Relaxed structures: P3121 GeO2(10-10) on P3121 GaPO4(10-10)

2 cells of GeO2(10-10) on 1 of GaPO4(10-10), with [1-210] along [1-210]; the film is strained by −1.7% and −2.4% in the plane and +2.1% along its normal. The learned potential PET-MAD placed the film on the substrate, for up to three pairs of terminations. DFT then relaxed up to 6 Å on each side of the interface, with the rest of the substrate held and the rest of the film rigid, and the same atoms of each slab alone.

The interface (15 Ga, 30 Ge, 120 O and 15 P atoms), relaxed in r2SCAN+rVV10:
180
Lattice="4.8423 0 0 0 11.0317 0 0 0 60.48" pbc="T T F"
O 4.493 2.232 6.875
O 2.364 1.399 8.009
P 3.863 1.833 8.119
O 4.492 0.606 8.908
Ga 1.389 0.32 8.991
O 3.915 2.981 9.227
O 3.604 8.827 9.192
O 1.82 10.299 10.341
P 2.81 9.055 10.395
O 1.912 7.865 10.82
Ga 3.429 2.827 10.905
O 1.737 2.086 11.068
O 3.676 9.445 11.68
O 3.671 4.29 11.885
O 4.412 1.424 12.099
O 4.296 6.685 12.206
Ga 1.127 7.382 12.347
P 1.09 1.75 12.424
P 3.524 5.516 12.797
Ga 3.424 10.819 12.772
O 2.058 5.906 12.98
O 1.767 0.549 13.07
O 1.188 2.978 13.314
O 1.146 8.8 13.531
O 4.077 5.123 14.179
O 4.194 10.399 14.37
Ga 0.229 3.677 14.703
P 0.236 9.193 14.703
O 4.194 7.987 15.037
O 4.077 2.231 15.227
O 1.139 9.586 15.876
O 1.246 4.31 16.072
O 2.047 1.446 16.4
O 1.823 6.722 16.405
P 3.514 1.839 16.596
Ga 3.517 7.354 16.602
Ga 1.096 0 16.999
P 1.093 5.516 17.005
O 4.245 0.633 17.195
O 4.468 5.908 17.201
O 3.668 3.044 17.528
O 3.561 8.8 17.725
O 1.656 5.123 18.373
O 1.773 10.399 18.564
Ga 2.65 3.677 18.897
P 2.657 9.193 18.897
O 1.773 7.987 19.23
O 1.656 2.231 19.421
O 3.561 9.586 20.069
O 3.668 4.31 20.266
O 4.468 1.446 20.593
O 4.245 6.722 20.599
P 1.093 1.839 20.79
Ga 1.096 7.354 20.795
Ga 3.517 0 21.192
P 3.514 5.516 21.198
O 1.823 0.633 21.389
O 2.047 5.908 21.394
O 1.246 3.044 21.722
O 1.139 8.8 21.918
O 4.077 5.123 22.567
O 4.194 10.399 22.757
Ga 0.229 3.677 23.091
P 0.236 9.193 23.091
O 4.194 7.987 23.424
O 4.077 2.231 23.615
O 1.147 9.588 24.262
O 1.259 4.408 24.389
O 1.794 6.838 24.727
O 2.075 1.454 24.853
P 3.553 1.817 25.004
Ga 3.455 7.573 25.04
P 1.151 5.597 25.329
Ga 1.158 10.986 25.478
O 4.308 0.621 25.56
O 4.464 5.909 25.652
O 3.764 3.015 25.948
O 3.662 8.863 26.224
O 1.806 5.203 26.649
Ga 3.505 4.548 26.812
O 1.929 10.518 27.006
P 2.821 9.34 27.508
O 1.841 8.14 27.751
O 4.189 4.518 28.448
O 3.697 9.711 28.623
O 2.241 5.779 29.344
O 4.481 6.884 29.254
Ga 1.387 7.45 29.37
P 3.736 5.584 29.5
O 4.085 4.982 30.875
O 1.986 7.991 30.955
O 0.047 1.516 31.475
O 1.672 3.953 31.744
O 2.351 10.769 31.875
O 4.76 9.599 31.991
Ge 1.61 9.172 32.128
Ge 4.036 0.122 32.176
Ge 3.127 4.694 32.36
Ge 0.654 2.767 32.576
O 3.223 6.222 33.168
O 4.116 3.59 33.255
O 3.989 0.672 33.833
O 1.756 8.49 33.75
O 1.62 2.465 33.984
Ge 2.362 7.018 34.467
Ge 2.598 1.22 34.697
O 1.211 5.779 34.956
O 1.479 10.974 35.037
O 3.329 7.513 35.848
O 3.408 1.904 36.063
O 3.87 4.724 36.33
O 3.885 10.242 36.364
Ge 0.698 5.191 36.522
Ge 0.706 10.687 36.556
Ge 3.115 3.303 37.022
Ge 3.115 8.819 37.022
O 1.45 3.76 37.237
O 1.45 9.276 37.237
O 0.945 0.996 37.633
O 0.945 6.512 37.633
O 3.725 2.833 38.581
O 3.725 8.349 38.581
Ge 4.763 1.478 38.957
Ge 4.763 6.994 38.957
O 3.728 0.119 39.331
O 3.728 5.635 39.331
O 0.943 1.964 40.281
O 0.943 7.48 40.281
O 1.451 4.716 40.68
O 1.451 10.232 40.68
Ge 3.117 5.173 40.892
Ge 3.117 10.689 40.892
Ge 0.694 3.303 41.378
Ge 0.694 8.819 41.378
O 3.872 3.76 41.592
O 3.872 9.276 41.592
O 3.366 0.996 41.989
O 3.366 6.512 41.989
O 1.304 2.833 42.936
O 1.304 8.349 42.936
Ge 2.341 1.478 43.312
Ge 2.341 6.994 43.312
O 1.307 0.119 43.686
O 1.307 5.635 43.686
O 3.364 1.964 44.636
O 3.364 7.48 44.636
O 3.872 4.716 45.035
O 3.872 10.232 45.035
Ge 0.695 5.173 45.247
Ge 0.695 10.689 45.247
Ge 3.115 3.303 45.733
Ge 3.115 8.819 45.733
O 1.45 3.76 45.947
O 1.45 9.276 45.947
O 0.945 0.996 46.344
O 0.945 6.512 46.344
O 3.729 2.835 47.291
O 3.729 8.351 47.291
Ge 4.78 1.496 47.67
Ge 4.78 7.012 47.67
O 3.797 0.116 48.114
O 3.797 5.632 48.114
O 1.016 1.997 48.945
O 1.016 7.513 48.945
O 1.528 4.758 49.619
O 1.528 10.274 49.619
Ge 3.221 5.172 49.685
Ge 3.221 10.688 49.685
Ge 0.786 3.257 50.126
Ge 0.786 8.773 50.126
O 3.963 3.728 50.325
O 3.963 9.244 50.325
O 3.42 1.024 50.762
O 3.42 6.54 50.762
O 1.34 2.705 51.686
O 1.34 8.221 51.686
Ge 2.411 1.417 52.148
Ge 2.411 6.933 52.148
O 2.476 0.671 53.58
O 2.476 6.186 53.58

The strained slab of P3121 GeO2(10-10) alone (30 Ge and 60 O atoms), relaxed in r2SCAN+rVV10:
90
Lattice="4.8423 0 0 0 11.0317 0 0 0 35.84" pbc="T T F"
O 3.087 9.917 6.842
O 0.399 1.266 6.925
O 2.405 6.919 6.935
O 1.323 4.402 7.068
O 3.744 3.645 7.403
Ge 2.8 5.199 7.578
Ge 2.189 8.594 7.616
Ge 4.417 10.838 7.59
Ge 0.498 2.925 7.665
O 0.602 9.398 7.692
O 3.632 0.648 8.931
O 3.539 5.68 9.092
O 1.371 2.636 9.189
O 2.426 8.339 9.336
Ge 2.381 1.367 9.902
Ge 2.669 6.794 10.123
O 1.302 0.082 10.389
O 1.228 5.841 10.444
O 3.279 2.031 11.253
O 3.477 7.356 11.549
O 3.88 4.715 11.776
O 3.87 10.238 11.765
Ge 0.699 5.191 11.971
Ge 0.698 10.692 11.96
Ge 3.115 3.301 12.449
Ge 3.115 8.817 12.449
O 1.451 3.759 12.664
O 1.451 9.274 12.664
O 0.945 0.995 13.06
O 0.945 6.511 13.06
O 3.725 2.832 14.008
O 3.725 8.348 14.008
Ge 4.763 1.476 14.384
Ge 4.763 6.992 14.384
O 3.728 0.118 14.758
O 3.728 5.634 14.758
O 0.943 1.962 15.708
O 0.943 7.478 15.708
O 1.451 4.715 16.107
O 1.451 10.23 16.107
Ge 3.117 5.172 16.319
Ge 3.117 10.688 16.319
Ge 0.694 3.301 16.805
Ge 0.694 8.817 16.805
O 3.872 3.759 17.019
O 3.872 9.274 17.019
O 3.366 0.995 17.416
O 3.366 6.511 17.416
O 1.304 2.832 18.363
O 1.304 8.348 18.363
Ge 2.342 1.476 18.739
Ge 2.342 6.992 18.739
O 1.307 0.118 19.113
O 1.307 5.634 19.113
O 3.364 1.962 20.063
O 3.364 7.478 20.063
O 3.872 4.715 20.462
O 3.872 10.23 20.462
Ge 0.695 5.172 20.674
Ge 0.695 10.688 20.674
Ge 3.115 3.301 21.16
Ge 3.115 8.817 21.16
O 1.451 3.759 21.375
O 1.451 9.274 21.375
O 0.945 0.995 21.771
O 0.945 6.511 21.771
O 3.729 2.834 22.718
O 3.729 8.35 22.718
Ge 4.78 1.494 23.097
Ge 4.78 7.01 23.097
O 3.797 0.115 23.541
O 3.797 5.63 23.541
O 1.016 1.995 24.372
O 1.016 7.511 24.372
O 1.528 4.756 25.046
O 1.528 10.272 25.046
Ge 3.221 5.17 25.112
Ge 3.221 10.686 25.112
Ge 0.786 3.255 25.553
Ge 0.786 8.771 25.553
O 3.963 3.727 25.752
O 3.963 9.243 25.752
O 3.42 1.022 26.189
O 3.42 6.538 26.189
O 1.34 2.703 27.113
O 1.34 8.219 27.113
Ge 2.412 1.416 27.575
Ge 2.412 6.932 27.575
O 2.476 0.669 29.007
O 2.476 6.185 29.007

The interface (15 Ga, 30 Ge, 120 O and 15 P atoms), relaxed in r2SCAN+rVV10:
180
Lattice="4.8423 0 0 0 11.0317 0 0 0 57.6" pbc="T T F"
O 4.493 2.232 6.845
O 2.364 1.399 7.98
P 3.863 1.833 8.089
O 4.492 0.606 8.878
Ga 1.389 0.32 8.961
O 3.915 2.981 9.198
O 3.604 8.827 9.162
O 1.82 10.299 10.311
P 2.81 9.055 10.365
O 1.912 7.865 10.791
Ga 3.429 2.827 10.875
O 1.737 2.086 11.038
O 3.676 9.445 11.65
O 3.671 4.29 11.855
O 4.412 1.424 12.069
O 4.296 6.685 12.176
Ga 1.127 7.382 12.317
P 1.09 1.75 12.394
Ga 3.424 10.819 12.742
P 3.524 5.516 12.767
O 1.767 0.549 13.04
O 2.058 5.906 12.951
O 1.188 2.978 13.284
O 1.146 8.8 13.502
O 4.077 5.123 14.15
O 4.194 10.399 14.341
Ga 0.229 3.677 14.674
P 0.236 9.193 14.674
O 4.194 7.987 15.007
O 4.077 2.231 15.198
O 1.139 9.586 15.846
O 1.246 4.31 16.042
O 2.047 1.446 16.37
O 1.823 6.722 16.375
P 3.514 1.839 16.566
Ga 3.517 7.354 16.572
Ga 1.096 0 16.969
P 1.093 5.516 16.975
O 4.245 0.633 17.165
O 4.468 5.908 17.171
O 3.668 3.044 17.499
O 3.561 8.8 17.695
O 1.656 5.123 18.343
O 1.773 10.399 18.534
Ga 2.65 3.677 18.867
P 2.657 9.193 18.867
O 1.773 7.987 19.2
O 1.656 2.231 19.391
O 3.561 9.586 20.04
O 3.668 4.31 20.236
O 4.468 1.446 20.564
O 4.245 6.722 20.569
P 1.093 1.839 20.76
Ga 1.096 7.354 20.765
Ga 3.517 0 21.163
P 3.514 5.516 21.168
O 1.823 0.633 21.359
O 2.047 5.908 21.365
O 1.246 3.044 21.692
O 1.139 8.8 21.889
O 4.077 5.123 22.537
O 4.194 10.399 22.728
Ga 0.229 3.677 23.061
P 0.236 9.193 23.061
O 4.194 7.987 23.394
O 4.077 2.231 23.585
O 1.291 4.384 24.331
O 1.818 6.892 24.256
O 1.1 9.566 24.277
O 2.167 1.172 24.718
P 3.533 1.808 24.971
Ga 3.423 7.521 24.964
P 1.248 5.72 25.055
O 4.585 6.002 25.453
Ga 1.156 10.916 25.536
O 4.42 0.787 25.692
O 3.344 3.06 25.82
O 2.111 5.631 26.292
O 3.613 8.678 26.334
Ga 3.633 4.645 26.632
O 1.776 10.192 27.084
O 0.326 4.144 27.593
P 2.694 9.047 27.568
O 1.897 7.817 27.973
O 3.355 5.413 28.449
O 3.609 9.523 28.715
P 4.692 4.692 28.95
Ga 2.281 6.631 29.473
O 0.678 5.774 29.567
O 4.327 3.537 29.846
Ge 3.305 9.451 30.587
O 2.469 7.933 30.682
O 2.572 10.973 30.816
O 2.846 5.406 31.13
O 2.28 2.397 31.268
Ge 3.365 3.688 31.411
O 4.734 9.199 31.562
Ge 2.246 0.812 32.371
O 0.609 6.635 32.377
O 4.702 3.677 32.495
O 0.498 0.914 32.601
Ge 2.254 6.198 32.649
Ge 4.697 8.112 32.966
O 3.114 7.493 33.406
O 2.514 10.281 33.371
Ge 4.66 2.219 33.523
O 2.379 4.702 33.558
O 2.995 1.778 33.71
O 0.521 8.648 34.465
Ge 1.658 9.951 34.851
O 0.488 2.901 34.965
Ge 1.488 4.327 35.013
O 0.594 0.245 35.318
O 0.563 5.776 35.302
O 2.637 3.954 36.253
O 2.637 9.47 36.253
O 3.145 1.202 36.652
O 3.145 6.718 36.652
Ge 4.81 0.745 36.864
Ge 4.81 6.261 36.864
Ge 2.388 2.616 37.35
Ge 2.388 8.132 37.35
O 0.723 2.158 37.565
O 0.723 7.674 37.565
O 0.218 4.922 37.961
O 0.218 10.438 37.961
O 2.998 3.085 38.909
O 2.998 8.601 38.909
Ge 4.035 4.44 39.285
Ge 4.035 9.956 39.285
O 3.001 0.283 39.659
O 3.001 5.799 39.659
O 0.215 3.954 40.609
O 0.215 9.47 40.609
O 0.724 1.202 41.007
O 0.724 6.718 41.007
Ge 2.389 0.745 41.219
Ge 2.389 6.261 41.219
Ge 4.809 2.616 41.706
Ge 4.809 8.132 41.706
O 3.144 2.158 41.92
O 3.144 7.674 41.92
O 2.639 4.922 42.317
O 2.639 10.438 42.317
O 0.577 3.085 43.264
O 0.577 8.601 43.264
Ge 1.614 4.44 43.64
Ge 1.614 9.956 43.64
O 0.58 0.283 44.014
O 0.58 5.799 44.014
O 2.637 3.954 44.964
O 2.637 9.47 44.964
O 3.145 1.202 45.363
O 3.145 6.718 45.363
Ge 4.81 0.745 45.575
Ge 4.81 6.261 45.575
Ge 2.416 2.634 46.063
Ge 2.416 8.15 46.063
O 0.753 2.155 46.255
O 0.753 7.671 46.255
O 0.21 5.001 46.787
O 0.21 10.517 46.787
O 2.979 3.239 47.572
O 2.979 8.755 47.572
Ge 4.097 4.463 48.196
Ge 4.097 9.979 48.196
O 3.365 0.74 48.338
O 3.365 6.256 48.338
O 0.446 3.282 48.919
O 0.446 8.798 48.919
Ge 4.404 1.893 49.362
Ge 4.404 7.409 49.362
O 0.669 0.523 49.725
O 0.669 6.039 49.725
Ge 2.388 0.374 49.931
O 3.074 4.331 49.932
Ge 2.388 5.89 49.931
O 3.074 9.847 49.932
O 3.232 1.717 50.697
O 3.232 7.233 50.697

The strained slab of P3121 GeO2(10-10) alone (30 Ge and 60 O atoms), relaxed in r2SCAN+rVV10:
90
Lattice="4.8423 0 0 0 11.0317 0 0 0 33.6" pbc="T T F"
O 2.818 0.219 6.932
O 2.817 5.736 6.934
O 2.252 2.987 6.954
O 2.25 8.502 6.957
Ge 2.15 1.507 7.878
Ge 2.972 4.287 7.873
Ge 2.148 7.022 7.881
Ge 2.971 9.803 7.874
O 4.616 3.844 8.241
O 4.614 9.36 8.243
O 0.519 1.168 8.354
O 0.517 6.683 8.356
Ge 4.604 2.421 9.297
Ge 4.602 7.937 9.299
O 2.953 1.884 9.421
O 2.297 4.704 9.442
O 2.951 7.4 9.424
O 2.297 10.22 9.443
O 0.443 2.917 10.803
O 0.441 8.434 10.805
Ge 1.49 4.33 10.922
Ge 1.49 9.846 10.923
O 0.506 0.209 11.275
O 0.506 5.725 11.274
O 2.59 3.932 12.224
O 2.59 9.448 12.224
O 3.098 1.179 12.623
O 3.098 6.695 12.623
Ge 4.763 0.722 12.835
Ge 4.763 6.238 12.835
Ge 2.341 2.593 13.321
Ge 2.341 8.109 13.321
O 0.676 2.135 13.536
O 0.676 7.651 13.536
O 0.171 4.899 13.932
O 0.171 10.415 13.932
O 2.951 3.062 14.88
O 2.951 8.578 14.88
Ge 3.988 4.418 15.256
Ge 3.988 9.933 15.256
O 2.954 0.26 15.63
O 2.954 5.776 15.63
O 0.168 3.932 16.579
O 0.168 9.448 16.579
O 0.677 1.179 16.978
O 0.677 6.695 16.978
Ge 2.342 0.722 17.19
Ge 2.342 6.238 17.19
Ge 4.762 2.593 17.676
Ge 4.762 8.109 17.676
O 3.097 2.135 17.891
O 3.097 7.651 17.891
O 2.592 4.899 18.288
O 2.592 10.415 18.288
O 0.529 3.062 19.235
O 0.529 8.578 19.235
Ge 1.567 4.418 19.611
Ge 1.567 9.933 19.611
O 0.533 0.26 19.985
O 0.533 5.776 19.985
O 2.59 3.932 20.935
O 2.59 9.448 20.935
O 3.098 1.179 21.334
O 3.098 6.695 21.334
Ge 4.763 0.722 21.546
Ge 4.763 6.238 21.546
Ge 2.369 2.611 22.034
Ge 2.369 8.127 22.034
O 0.706 2.132 22.225
O 0.706 7.648 22.225
O 0.163 4.978 22.758
O 0.163 10.494 22.758
O 2.932 3.216 23.543
O 2.932 8.732 23.543
Ge 4.05 4.441 24.167
Ge 4.05 9.957 24.167
O 3.318 0.718 24.309
O 3.318 6.234 24.309
O 0.399 3.26 24.89
O 0.399 8.775 24.89
Ge 4.357 1.87 25.333
Ge 4.357 7.386 25.333
O 0.622 0.501 25.695
O 0.622 6.016 25.695
Ge 2.341 0.352 25.902
O 3.027 4.308 25.903
Ge 2.341 5.868 25.902
O 3.027 9.824 25.903
O 3.185 1.694 26.668
O 3.185 7.21 26.668
